Relaxed point defects in VMg3S4 (Cmmm)

Each is one defect in a periodic cell, named by the atoms that it adds and removes. Nearby atoms may have rearranged, and its site needn't be the most stable one. Unless it was free, the lattice is the bulk crystal's, which may come from another functional.

One V vacancy (Mg24S32V7, net moment 1.9 μB), relaxed in r2SCAN:
63
Lattice="-7.326 0 -7.2795 0 0 -14.5591 -14.652 -10.3402 -14.5591" pbc="T T T"
Mg -16.439 -7.801 -27.334
Mg -12.865 -7.801 -27.334
S -14.652 -7.782 -25.461
Mg -16.496 -7.764 -23.661
Mg -12.808 -7.764 -23.661
S -12.788 -5.17 -23.653
S -9.227 -5.17 -23.702
S -14.652 -7.78 -21.839
S -10.992 -7.73 -21.839
V -10.977 -5.17 -21.839
S -10.992 -2.61 -21.839
Mg -9.113 -2.539 -20.054
Mg -5.539 -2.539 -20.054
Mg -16.496 -7.764 -20.017
Mg -12.808 -7.764 -20.017
S -12.788 -5.17 -20.024
S -9.227 -5.17 -19.976
S -5.467 0 -19.904
S -14.652 -7.782 -18.217
S -10.989 -7.675 -18.199
V -10.989 -5.17 -18.199
Mg -7.326 -5.17 -18.214
S -10.989 -2.665 -18.199
S -7.326 -2.558 -18.181
S -12.751 -5.17 -16.422
S -9.19 -5.17 -16.374
Mg -9.17 -2.576 -16.382
Mg -5.482 -2.576 -16.382
S -5.549 0 -16.356
Mg -16.439 -7.801 -16.345
Mg -12.865 -7.801 -16.345
S -10.986 -7.73 -14.56
S -14.652 -7.632 -14.559
V -11.001 -5.17 -14.56
Mg -7.326 -5.17 -14.559
S -10.986 -2.61 -14.56
S -7.326 -2.56 -14.559
Mg -3.546 0 -14.56
S -5.549 0 -12.763
S -12.751 -5.17 -12.697
S -9.19 -5.17 -12.745
Mg -9.17 -2.576 -12.737
Mg -5.482 -2.576 -12.737
S -1.859 0 -12.625
S -10.989 -7.675 -10.92
V -10.989 -5.17 -10.92
Mg -7.326 -5.17 -10.905
S -10.989 -2.665 -10.92
S -7.326 -2.558 -10.938
Mg -3.663 0 -10.919
V 0 0 -10.933
S -5.467 0 -9.214
Mg -9.113 -2.539 -9.065
Mg -5.539 -2.539 -9.065
S -1.777 0 -9.076
Mg -7.326 -5.17 -7.279
S -7.326 -2.708 -7.28
Mg -3.78 0 -7.28
V 0 0 -7.28
S -1.777 0 -5.484
Mg -3.663 0 -3.64
V 0 0 -3.627
S -1.859 0 -1.934
